Relaxed structures from a DFT study of the reaction Cl* + H* → HCl(g) (recombinative desorption) at neighbouring atoms of two dimers in one row (Si-Cl and Si-H) on otherwise H-covered Si(001)-2×1, with one C atom just under the site

They can include metastable forms and reference structures, such as a clean host or a free molecule. Learned potentials proposed many of the starting structures, and made any amorphous part.

A slab (CClH47Si111), relaxed in r2SCAN+rVV10 with the first 64 atoms held:
160
Lattice="15.3748 0 0 0 15.3748 0 0 0 25" pbc="T T F"
H 1.922 0.789 6
H 5.766 0.789 6
H 9.609 0.789 6
H 13.453 0.789 6
H 1.922 3.055 6
H 5.766 3.055 6
H 9.609 3.055 6
H 13.453 3.055 6
H 1.922 4.633 6
H 5.766 4.633 6
H 9.609 4.633 6
H 13.453 4.633 6
H 1.922 6.899 6
H 5.766 6.899 6
H 9.609 6.899 6
H 13.453 6.899 6
H 1.922 8.476 6
H 5.766 8.476 6
H 9.609 8.476 6
H 13.453 8.476 6
H 1.922 10.742 6
H 5.766 10.742 6
H 9.609 10.742 6
H 13.453 10.742 6
H 1.922 12.32 6
H 5.766 12.32 6
H 9.609 12.32 6
H 13.453 12.32 6
H 1.922 14.586 6
H 5.766 14.586 6
H 9.609 14.586 6
H 13.453 14.586 6
Si 1.922 1.922 6.968
Si 5.766 1.922 6.968
Si 9.609 1.922 6.968
Si 13.453 1.922 6.968
Si 1.922 5.766 6.968
Si 5.766 5.766 6.968
Si 9.609 5.766 6.968
Si 13.453 5.766 6.968
Si 1.922 9.609 6.968
Si 5.766 9.609 6.968
Si 9.609 9.609 6.968
Si 13.453 9.609 6.968
Si 1.922 13.453 6.968
Si 5.766 13.453 6.968
Si 9.609 13.453 6.968
Si 13.453 13.453 6.968
Si 0 1.922 8.327
Si 3.844 1.922 8.327
Si 7.687 1.922 8.327
Si 11.531 1.922 8.327
Si 0 5.766 8.327
Si 3.844 5.766 8.327
Si 7.687 5.766 8.327
Si 11.531 5.766 8.327
Si 0 9.609 8.327
Si 3.844 9.609 8.327
Si 7.687 9.609 8.327
Si 11.531 9.609 8.327
Si 0 13.453 8.327
Si 3.844 13.453 8.327
Si 7.687 13.453 8.327
Si 11.531 13.453 8.327
Si 11.561 -0.001 9.688
Si 15.328 0.001 9.691
Si 7.656 3.836 9.666
Si 15.359 3.847 9.688
Si 3.902 3.857 9.695
Si 11.562 3.855 9.693
Si 3.901 7.674 9.694
Si 7.656 7.695 9.665
Si 11.565 7.676 9.691
Si 15.359 7.684 9.688
Si 3.861 11.535 9.676
Si 7.646 11.534 9.677
Si 11.56 11.532 9.688
Si 15.327 11.529 9.691
Si 3.863 15.372 9.677
Si 7.647 15.372 9.677
Si 9.591 7.671 10.949
Si 1.911 0.001 10.958
Si 1.947 3.852 10.964
Si 9.588 3.858 10.954
Si 1.947 7.679 10.965
Si 1.911 11.53 10.958
Si 9.598 11.542 10.951
Si 9.598 15.364 10.951
Si 13.439 0.007 11.148
Si 13.463 3.842 11.121
Si 5.809 3.871 11.142
Si 5.808 7.659 11.139
Si 13.464 7.688 11.122
Si 5.75 11.544 11.102
Si 13.438 11.522 11.149
Si 5.752 15.365 11.105
Si 9.588 1.921 12.241
Si 9.593 9.606 12.236
Si 1.917 1.924 12.271
Si 2.041 5.765 12.294
Si 9.45 5.768 12.304
Si 1.917 9.606 12.273
Si 1.907 13.453 12.272
Si 9.589 13.453 12.284
Si 5.744 1.914 12.479
Si 13.482 5.765 12.508
Si 5.735 9.619 12.471
Si 5.752 13.454 12.518
Si 13.432 13.452 12.547
Si 13.433 1.942 12.553
Si 6.095 5.766 12.598
Si 13.433 9.587 12.555
C 7.892 5.77 13.509
Si 7.755 2.02 13.699
Si 11.397 5.763 13.691
Si 7.749 9.525 13.681
Si 0.113 1.936 13.777
Si 3.739 1.92 13.751
Si 11.367 1.953 13.77
Si 0.172 5.765 13.752
Si 3.924 5.767 13.787
Si 0.112 9.595 13.778
Si 3.737 9.61 13.755
Si 11.365 9.572 13.775
Si 0.1 13.453 13.775
Si 3.724 13.453 13.759
Si 7.772 13.453 13.776
Si 11.391 13.45 13.789
Si 8.262 4.178 14.615
Si 8.256 7.365 14.579
Si 10.658 3.913 14.904
Si 10.656 7.607 14.908
Si 0.719 0.005 14.986
Si 3.128 0.003 14.978
Si 10.769 0.022 14.985
Si 8.362 0.076 14.97
Si 0.776 3.855 14.984
Si 3.192 3.854 14.978
Si 0.777 7.675 14.984
Si 3.192 7.678 14.983
Si 0.719 11.526 14.987
Si 3.128 11.529 14.979
Si 8.359 11.455 14.969
Si 10.766 11.504 14.986
H 7.605 4.334 15.941
H 0.192 0.006 16.383
H 3.668 0.002 16.37
H 11.289 0.035 16.384
H 7.827 0.069 16.364
H 3.71 3.801 16.378
H 0.253 3.87 16.383
H 11.029 3.932 16.35
Cl 7.248 7.211 16.398
H 10.99 7.593 16.362
H 0.252 7.66 16.382
H 3.702 7.731 16.384
H 7.817 11.449 16.36
H 0.192 11.525 16.383
H 3.668 11.531 16.371
H 11.285 11.493 16.386

A slab (CH46Si111), relaxed in r2SCAN+rVV10 with the first 64 atoms held:
158
Lattice="15.3748 0 0 0 15.3748 0 0 0 25" pbc="T T F"
H 1.922 0.789 6
H 5.766 0.789 6
H 9.609 0.789 6
H 13.453 0.789 6
H 1.922 3.055 6
H 5.766 3.055 6
H 9.609 3.055 6
H 13.453 3.055 6
H 1.922 4.633 6
H 5.766 4.633 6
H 9.609 4.633 6
H 13.453 4.633 6
H 1.922 6.899 6
H 5.766 6.899 6
H 9.609 6.899 6
H 13.453 6.899 6
H 1.922 8.476 6
H 5.766 8.476 6
H 9.609 8.476 6
H 13.453 8.476 6
H 1.922 10.742 6
H 5.766 10.742 6
H 9.609 10.742 6
H 13.453 10.742 6
H 1.922 12.32 6
H 5.766 12.32 6
H 9.609 12.32 6
H 13.453 12.32 6
H 1.922 14.586 6
H 5.766 14.586 6
H 9.609 14.586 6
H 13.453 14.586 6
Si 1.922 1.922 6.968
Si 5.766 1.922 6.968
Si 9.609 1.922 6.968
Si 13.453 1.922 6.968
Si 1.922 5.766 6.968
Si 5.766 5.766 6.968
Si 9.609 5.766 6.968
Si 13.453 5.766 6.968
Si 1.922 9.609 6.968
Si 5.766 9.609 6.968
Si 9.609 9.609 6.968
Si 13.453 9.609 6.968
Si 1.922 13.453 6.968
Si 5.766 13.453 6.968
Si 9.609 13.453 6.968
Si 13.453 13.453 6.968
Si 0 1.922 8.327
Si 3.844 1.922 8.327
Si 7.687 1.922 8.327
Si 11.531 1.922 8.327
Si 0 5.766 8.327
Si 3.844 5.766 8.327
Si 7.687 5.766 8.327
Si 11.531 5.766 8.327
Si 0 9.609 8.327
Si 3.844 9.609 8.327
Si 7.687 9.609 8.327
Si 11.531 9.609 8.327
Si 0 13.453 8.327
Si 3.844 13.453 8.327
Si 7.687 13.453 8.327
Si 11.531 13.453 8.327
Si 11.559 0.001 9.689
Si 15.326 0.002 9.691
Si 7.654 3.835 9.66
Si 15.363 3.846 9.684
Si 3.901 3.856 9.691
Si 11.572 3.854 9.686
Si 3.901 7.678 9.691
Si 7.661 7.698 9.665
Si 11.578 7.68 9.683
Si 15.363 7.686 9.685
Si 3.857 11.535 9.677
Si 7.641 11.53 9.684
Si 11.538 11.521 9.709
Si 15.321 11.531 9.69
Si 3.866 15.372 9.681
Si 7.646 15.372 9.678
Si 9.594 3.827 10.933
Si 9.607 7.679 10.936
Si 1.911 0.001 10.957
Si 1.949 3.851 10.963
Si 1.949 7.683 10.963
Si 1.905 11.535 10.956
Si 9.568 11.514 10.995
Si 9.596 15.353 10.952
Si 13.437 0.006 11.149
Si 13.471 3.837 11.116
Si 5.808 3.867 11.132
Si 5.808 7.677 11.133
Si 13.47 7.696 11.12
Si 13.434 11.529 11.15
Si 5.743 11.556 11.105
Si 5.757 15.363 11.113
Si 9.582 1.912 12.248
Si 1.917 1.924 12.27
Si 2.043 5.767 12.287
Si 9.483 5.757 12.25
Si 1.912 9.612 12.269
Si 9.592 9.555 12.316
Si 9.573 13.447 12.295
Si 1.905 13.455 12.276
Si 5.747 1.92 12.482
Si 13.501 5.765 12.49
Si 5.723 9.629 12.475
Si 5.768 13.457 12.535
Si 13.431 1.943 12.553
Si 6.086 5.776 12.563
Si 13.44 9.597 12.555
Si 13.419 13.455 12.554
C 7.894 5.797 13.446
Si 3.739 1.92 13.749
Si 7.751 2.043 13.714
Si 11.417 5.757 13.659
Si 0.112 1.937 13.776
Si 11.363 1.952 13.773
Si 0.18 5.767 13.75
Si 3.926 5.769 13.778
Si 0.114 9.602 13.78
Si 3.727 9.623 13.753
Si 11.402 9.618 13.806
Si 7.68 9.653 13.784
Si 7.782 13.421 13.803
Si 11.376 13.443 13.793
Si 0.093 13.456 13.773
Si 3.727 13.456 13.757
Si 8.383 7.47 14.278
Si 8.271 4.233 14.6
Si 10.663 3.929 14.891
Si 10.716 7.621 14.862
Si 0.719 0.006 14.986
Si 3.128 0.004 14.978
Si 10.758 0.021 14.984
Si 8.348 0.077 14.971
Si 0.779 3.856 14.982
Si 3.194 3.856 14.972
Si 0.778 7.679 14.981
Si 3.194 7.682 14.972
Si 0.717 11.534 14.99
Si 3.125 11.538 14.984
Si 10.705 11.523 15.011
Si 8.284 11.502 15.184
H 7.616 4.466 15.921
H 11.027 3.971 16.338
H 10.913 7.541 16.339
H 0.191 0.011 16.383
H 3.667 0.007 16.37
H 11.283 0.039 16.382
H 7.828 0.088 16.371
H 3.714 3.81 16.371
H 0.259 3.876 16.381
H 0.26 7.658 16.381
H 3.712 7.73 16.372
H 0.185 11.527 16.385
H 3.667 11.532 16.374
H 11.329 11.522 16.368

A slab (CH46Si111), relaxed in r2SCAN+rVV10 with the first 64 atoms held:
158
Lattice="15.3748 0 0 0 15.3748 0 0 0 25" pbc="T T F"
H 1.922 0.789 6
H 5.766 0.789 6
H 9.609 0.789 6
H 13.453 0.789 6
H 1.922 3.055 6
H 5.766 3.055 6
H 9.609 3.055 6
H 13.453 3.055 6
H 1.922 4.633 6
H 5.766 4.633 6
H 9.609 4.633 6
H 13.453 4.633 6
H 1.922 6.899 6
H 5.766 6.899 6
H 9.609 6.899 6
H 13.453 6.899 6
H 1.922 8.476 6
H 5.766 8.476 6
H 9.609 8.476 6
H 13.453 8.476 6
H 1.922 10.742 6
H 5.766 10.742 6
H 9.609 10.742 6
H 13.453 10.742 6
H 1.922 12.32 6
H 5.766 12.32 6
H 9.609 12.32 6
H 13.453 12.32 6
H 1.922 14.586 6
H 5.766 14.586 6
H 9.609 14.586 6
H 13.453 14.586 6
Si 1.922 1.922 6.968
Si 5.766 1.922 6.968
Si 9.609 1.922 6.968
Si 13.453 1.922 6.968
Si 1.922 5.766 6.968
Si 5.766 5.766 6.968
Si 9.609 5.766 6.968
Si 13.453 5.766 6.968
Si 1.922 9.609 6.968
Si 5.766 9.609 6.968
Si 9.609 9.609 6.968
Si 13.453 9.609 6.968
Si 1.922 13.453 6.968
Si 5.766 13.453 6.968
Si 9.609 13.453 6.968
Si 13.453 13.453 6.968
Si 0 1.922 8.327
Si 3.844 1.922 8.327
Si 7.687 1.922 8.327
Si 11.531 1.922 8.327
Si 0 5.766 8.327
Si 3.844 5.766 8.327
Si 7.687 5.766 8.327
Si 11.531 5.766 8.327
Si 0 9.609 8.327
Si 3.844 9.609 8.327
Si 7.687 9.609 8.327
Si 11.531 9.609 8.327
Si 0 13.453 8.327
Si 3.844 13.453 8.327
Si 7.687 13.453 8.327
Si 11.531 13.453 8.327
Si 11.563 0 9.685
Si 15.329 0.002 9.688
Si 7.658 3.836 9.664
Si 15.358 3.846 9.687
Si 3.901 3.855 9.693
Si 11.566 3.854 9.688
Si 3.898 7.673 9.693
Si 7.658 7.699 9.67
Si 11.552 7.682 9.7
Si 15.356 7.683 9.686
Si 3.864 11.532 9.677
Si 7.653 11.531 9.681
Si 11.558 11.528 9.691
Si 15.329 11.53 9.688
Si 3.86 15.372 9.675
Si 7.646 15.372 9.675
Si 9.598 0.005 10.945
Si 9.594 3.868 10.945
Si 1.91 0.001 10.957
Si 1.946 3.851 10.962
Si 1.944 7.676 10.962
Si 9.579 7.696 10.978
Si 1.912 11.529 10.956
Si 9.599 11.529 10.968
Si 13.441 0.011 11.144
Si 13.462 3.843 11.119
Si 5.808 3.865 11.135
Si 5.804 7.652 11.137
Si 13.461 7.685 11.118
Si 5.755 11.534 11.104
Si 13.442 11.521 11.144
Si 5.75 15.366 11.099
Si 9.584 1.934 12.241
Si 1.915 1.924 12.27
Si 2.037 5.764 12.293
Si 9.437 5.778 12.301
Si 1.914 9.604 12.268
Si 9.605 9.625 12.318
Si 1.907 13.452 12.271
Si 9.6 13.457 12.267
Si 5.743 1.911 12.479
Si 13.471 5.764 12.509
Si 5.72 9.607 12.474
Si 13.447 9.585 12.548
Si 5.74 13.45 12.504
Si 13.441 13.455 12.536
Si 13.43 1.944 12.552
Si 6.099 5.755 12.587
C 7.884 5.741 13.477
Si 3.737 1.919 13.748
Si 7.75 2.016 13.706
Si 11.381 5.77 13.687
Si 7.76 13.465 13.747
Si 0.11 1.935 13.775
Si 11.363 1.958 13.77
Si 0.166 5.764 13.75
Si 3.926 5.762 13.779
Si 7.687 9.438 13.753
Si 11.419 9.544 13.803
Si 0.116 9.592 13.778
Si 3.727 9.606 13.754
Si 0.101 13.453 13.773
Si 3.721 13.452 13.759
Si 11.403 13.455 13.771
Si 8.248 4.184 14.612
Si 8.22 7.299 14.666
Si 8.439 11.416 14.715
Si 10.646 3.921 14.903
Si 10.637 7.603 14.914
Si 0.718 0.005 14.985
Si 3.127 0.003 14.977
Si 10.774 0.019 14.978
Si 8.367 0.068 14.968
Si 0.773 3.855 14.982
Si 3.188 3.853 14.974
Si 0.775 7.671 14.984
Si 3.19 7.67 14.978
Si 0.719 11.526 14.985
Si 3.128 11.527 14.978
Si 10.809 11.496 14.956
H 7.589 4.393 15.935
H 11.016 3.939 16.349
H 0.191 0.004 16.382
H 3.667 0.002 16.369
H 7.828 0.047 16.361
H 11.291 0.025 16.379
H 3.706 3.801 16.374
H 0.252 3.868 16.382
H 11.031 7.573 16.353
H 0.251 7.659 16.382
H 3.708 7.725 16.377
H 0.191 11.525 16.382
H 3.668 11.528 16.37
H 11.224 11.539 16.388

A slab (CH46Si111), relaxed in r2SCAN+rVV10 with the first 64 atoms held:
158
Lattice="15.3748 0 0 0 15.3748 0 0 0 25" pbc="T T F"
H 1.922 0.789 6
H 5.766 0.789 6
H 9.609 0.789 6
H 13.453 0.789 6
H 1.922 3.055 6
H 5.766 3.055 6
H 9.609 3.055 6
H 13.453 3.055 6
H 1.922 4.633 6
H 5.766 4.633 6
H 9.609 4.633 6
H 13.453 4.633 6
H 1.922 6.899 6
H 5.766 6.899 6
H 9.609 6.899 6
H 13.453 6.899 6
H 1.922 8.476 6
H 5.766 8.476 6
H 9.609 8.476 6
H 13.453 8.476 6
H 1.922 10.742 6
H 5.766 10.742 6
H 9.609 10.742 6
H 13.453 10.742 6
H 1.922 12.32 6
H 5.766 12.32 6
H 9.609 12.32 6
H 13.453 12.32 6
H 1.922 14.586 6
H 5.766 14.586 6
H 9.609 14.586 6
H 13.453 14.586 6
Si 1.922 1.922 6.968
Si 5.766 1.922 6.968
Si 9.609 1.922 6.968
Si 13.453 1.922 6.968
Si 1.922 5.766 6.968
Si 5.766 5.766 6.968
Si 9.609 5.766 6.968
Si 13.453 5.766 6.968
Si 1.922 9.609 6.968
Si 5.766 9.609 6.968
Si 9.609 9.609 6.968
Si 13.453 9.609 6.968
Si 1.922 13.453 6.968
Si 5.766 13.453 6.968
Si 9.609 13.453 6.968
Si 13.453 13.453 6.968
Si 0 1.922 8.327
Si 3.844 1.922 8.327
Si 7.687 1.922 8.327
Si 11.531 1.922 8.327
Si 0 5.766 8.327
Si 3.844 5.766 8.327
Si 7.687 5.766 8.327
Si 11.531 5.766 8.327
Si 0 9.609 8.327
Si 3.844 9.609 8.327
Si 7.687 9.609 8.327
Si 11.531 9.609 8.327
Si 0 13.453 8.327
Si 3.844 13.453 8.327
Si 7.687 13.453 8.327
Si 11.531 13.453 8.327
Si 11.559 0 9.688
Si 15.327 0.002 9.69
Si 7.658 3.835 9.664
Si 15.359 3.846 9.687
Si 3.902 3.856 9.693
Si 11.565 3.853 9.69
Si 3.901 7.674 9.693
Si 7.658 7.697 9.666
Si 11.561 7.678 9.693
Si 15.358 7.684 9.687
Si 3.862 11.534 9.677
Si 7.649 11.533 9.68
Si 11.554 11.53 9.693
Si 15.326 11.53 9.69
Si 3.863 15.372 9.677
Si 7.648 15.372 9.678
Si 9.593 3.855 10.948
Si 1.911 0.001 10.957
Si 1.947 3.851 10.962
Si 1.946 7.679 10.962
Si 9.589 7.681 10.957
Si 1.91 11.531 10.956
Si 9.593 11.535 10.966
Si 9.597 15.369 10.954
Si 13.439 0.01 11.146
Si 13.464 3.841 11.118
Si 5.809 3.866 11.137
Si 5.808 7.66 11.137
Si 13.463 7.689 11.119
Si 5.752 11.542 11.105
Si 13.438 11.524 11.147
Si 5.753 15.365 11.105
Si 9.583 1.926 12.246
Si 1.915 1.924 12.27
Si 2.039 5.765 12.291
Si 9.45 5.769 12.291
Si 1.913 9.607 12.269
Si 9.588 9.605 12.274
Si 1.905 13.453 12.272
Si 9.59 13.453 12.286
Si 5.745 1.913 12.481
Si 13.481 5.764 12.503
Si 5.73 9.615 12.476
Si 5.748 13.453 12.517
Si 13.432 13.455 12.544
Si 13.43 1.944 12.553
Si 6.097 5.762 12.584
Si 13.435 9.588 12.551
C 7.889 5.756 13.478
Si 3.737 1.919 13.749
Si 7.75 2.024 13.711
Si 0.171 5.765 13.75
Si 11.395 5.761 13.681
Si 7.72 9.508 13.721
Si 0.11 1.936 13.776
Si 11.363 1.956 13.773
Si 3.925 5.765 13.779
Si 0.111 9.595 13.777
Si 3.731 9.611 13.751
Si 11.383 9.572 13.784
Si 0.098 13.454 13.773
Si 3.722 13.453 13.759
Si 7.765 13.459 13.775
Si 11.394 13.455 13.787
Si 8.256 4.193 14.613
Si 8.282 7.345 14.569
Si 10.653 3.92 14.903
Si 10.667 7.606 14.9
Si 8.381 11.457 14.914
Si 0.718 0.005 14.985
Si 3.127 0.003 14.977
Si 10.768 0.024 14.985
Si 8.36 0.077 14.974
Si 0.775 3.855 14.982
Si 3.19 3.854 14.973
Si 0.774 7.674 14.982
Si 3.189 7.675 14.974
Si 0.716 11.527 14.985
Si 3.125 11.529 14.979
Si 10.777 11.508 14.98
H 7.598 4.406 15.936
H 11.024 3.944 16.349
H 11.022 7.579 16.349
H 0.19 0.006 16.382
H 3.667 0.003 16.369
H 11.288 0.035 16.385
H 7.828 0.067 16.369
H 3.709 3.804 16.373
H 0.255 3.871 16.381
H 0.253 7.659 16.381
H 3.708 7.727 16.374
H 0.188 11.525 16.382
H 3.666 11.529 16.371
H 11.283 11.509 16.384
